Relaxed surfaces of MoBe3N4 (P-43m)

Miller indices refer to the conventional cell with roughly a = 4.1 Å. A slab's termination, or an adsorbate's site, needn't be the most stable one. Unless it was free, the lattice is the bulk crystal's, which may come from another functional.

A (111) slab (15 Be, 5 Mo and 20 N atoms), relaxed in r2SCAN with the first 16 atoms held:
40
Lattice="5.8499 0 0 2.925 5.0662 0 0 0 26.6007" pbc="T T F"
N 0 0 12.146
N 2.925 0.056 12.066
N 1.511 2.505 12.066
N 4.339 2.505 12.066
Be 1.462 0.844 12.683
Be 4.387 0.844 12.683
Be 2.925 3.377 12.683
Mo 5.85 3.377 12.683
N 1.414 0.816 14.455
N 4.436 0.816 14.455
N 2.925 3.434 14.455
N 5.85 3.377 14.534
Mo 2.925 1.689 15.072
Be 5.85 1.689 15.072
Be 4.387 4.222 15.072
Be 7.312 4.222 15.072
N 1.394 0.805 7.381
N 4.456 0.805 7.381
N 2.925 3.457 7.381
Mo 2.925 1.689 7.793
Be 5.85 1.379 7.96
Be 4.12 4.376 7.96
Be 7.58 4.376 7.96
N 5.85 1.738 9.649
N 4.43 4.197 9.649
N 7.27 4.197 9.649
N 2.925 1.689 9.722
Mo 0 0 10.319
Be 2.925 0.052 10.26
Be 1.507 2.507 10.26
Be 4.343 2.507 10.26
N 5.85 1.798 16.837
N 4.482 4.167 16.837
N 7.218 4.167 16.837
N 2.925 1.689 16.959
Be 4.471 2.581 17.156
Be 7.229 2.581 17.156
Be 5.85 4.97 17.156
Mo 0 0 17.555
N 0 0 19.216

A (110) slab (12 Be, 4 Mo and 16 N atoms), relaxed in r2SCAN:
32
Lattice="4.1365 0 0 0 5.8499 0 0 0 26.3773" pbc="T T F"
N 0.989 0.18 7.236
Be 2.092 1.152 7.606
Mo 0.028 5.843 8.728
N 3.032 1.572 8.78
N 3.168 4.342 8.843
Be 3.897 2.937 9.052
N 1.048 2.927 10.19
Be 2.086 4.424 10.235
N 1.106 0.016 10.28
Be 2.056 1.449 10.252
N 3.095 1.426 11.712
N 3.091 4.431 11.734
Be 0.041 5.845 11.682
Mo 0.029 2.931 11.754
N 1.107 0.001 13.118
Be 2.096 1.464 13.183
Be 2.096 4.389 13.194
N 1.107 2.926 13.26
Mo 0.029 0.006 14.623
N 3.091 1.506 14.643
Be 0.041 2.92 14.696
N 3.095 4.351 14.665
Be 2.086 1.499 16.143
N 1.106 2.941 16.098
Be 2.056 4.374 16.125
N 1.048 0.002 16.188
Be 3.897 0.012 17.326
N 3.168 1.417 17.534
Mo 0.028 2.918 17.649
N 3.032 4.496 17.597
Be 2.092 4.077 18.771
N 0.989 3.105 19.141

A (111) slab (15 Be, 5 Mo and 20 N atoms), relaxed in r2SCAN with the first 15 atoms held:
40
Lattice="5.8499 0 0 2.925 5.0662 0 0 0 24.7498" pbc="T T F"
Mo 0 0 10.295
Be 2.925 0 10.295
Be 1.462 2.533 10.295
Be 4.387 2.533 10.295
N 0 0 12.146
N 2.925 0.056 12.066
N 1.511 2.505 12.066
N 4.339 2.505 12.066
Be 1.462 0.844 12.683
Be 4.387 0.844 12.683
Be 2.925 3.377 12.683
Mo 5.85 3.377 12.683
N 1.414 0.816 14.455
N 4.436 0.816 14.455
N 2.925 3.434 14.455
N 1.393 0.804 7.442
N 4.457 0.804 7.442
N 2.925 3.457 7.442
Mo 2.925 1.689 7.842
Be 5.85 1.683 7.826
N 5.85 3.377 7.755
Be 4.383 4.225 7.826
Be 7.317 4.225 7.826
N 2.925 1.689 9.822
N 5.85 1.768 9.782
N 4.456 4.182 9.782
N 7.244 4.182 9.782
N 5.85 3.377 14.612
Mo 2.925 1.689 15.016
Be 5.85 1.688 15.002
Be 4.387 4.222 15.002
Be 7.313 4.222 15.002
N 2.925 1.689 16.984
N 5.85 1.795 17.017
N 4.479 4.169 17.017
N 7.221 4.169 17.017
Be 4.397 2.539 17.196
Be 7.303 2.539 17.196
Be 5.85 5.055 17.196
Mo 0 0 17.414

A (211) slab (21 Be, 7 Mo and 28 N atoms), relaxed in r2SCAN with the first 24 atoms held:
56
Lattice="5.8499 0 0 0 7.1647 0 0 0 25.6411" pbc="T T F"
Be 1.462 0 10.696
Be 4.387 0 10.696
N 1.414 1.771 10.667
N 4.436 1.771 10.667
Be 0 2.388 11.54
Mo 2.925 2.388 11.54
N 2.925 4.239 11.54
N 0 4.159 11.596
Be 1.462 4.776 12.384
Be 4.387 4.776 12.384
N 1.511 6.548 12.356
N 4.339 6.548 12.356
Mo 0 0 13.229
Be 2.925 0 13.229
N 0 1.851 13.229
N 2.925 1.771 13.285
N 1.414 4.159 14.045
N 4.436 4.159 14.045
Be 1.462 2.388 14.073
Be 4.387 2.388 14.073
Be 0 4.776 14.917
Mo 2.925 4.776 14.917
N 2.925 6.627 14.917
N 0 6.548 14.974
N 1.397 6.592 7.219
N 4.453 6.592 7.219
Be 0 0.301 7.576
Be 1.461 5.153 7.707
Be 4.389 5.153 7.707
Mo 2.925 0.136 8.032
N 2.925 1.893 8.201
N 0 1.77 8.271
Be 1.407 2.38 8.856
Be 4.443 2.38 8.856
N 1.538 4.184 8.916
N 4.312 4.184 8.916
Be 2.925 4.866 9.849
N 2.925 6.589 9.841
Mo 0 4.758 9.865
N 0 6.517 10.006
Be 1.48 0.052 15.738
Be 4.37 0.052 15.738
N 1.512 1.765 15.715
N 4.337 1.765 15.715
Be 2.925 2.345 16.533
Mo 0 2.4 16.644
N 2.925 4.189 16.715
N 0 4.314 16.679
Be 1.441 4.921 17.174
Be 4.409 4.921 17.174
N 1.434 6.509 17.53
N 4.416 6.509 17.53
Be 0 0.072 17.901
N 2.925 1.666 18.109
N 0 1.656 18.214
Mo 2.925 0.035 18.47

A (100) slab (9 Be, 3 Mo and 12 N atoms), relaxed in r2SCAN:
24
Lattice="4.1365 0 0 0 4.1365 0 0 0 26.9895" pbc="T T F"
Be 2.068 0 7.761
N 3.034 1.045 8.302
N 1.102 3.092 8.302
Mo 0 0 9.345
Be 2.068 2.068 9.379
N 1.057 1.076 10.431
N 3.079 3.061 10.431
Be 2.068 0 11.425
Be 0 2.068 11.427
N 3.066 1.067 12.427
N 1.071 3.07 12.427
Mo 0 0 13.495
Be 2.068 2.068 13.495
N 1.067 1.071 14.563
N 3.07 3.066 14.563
Be 2.068 0 15.562
Be 0 2.068 15.564
N 3.061 1.057 16.558
N 1.076 3.079 16.558
Mo 0 0 17.644
Be 2.068 2.068 17.611
N 1.045 1.102 18.687
N 3.092 3.034 18.687
Be 0 2.068 19.228
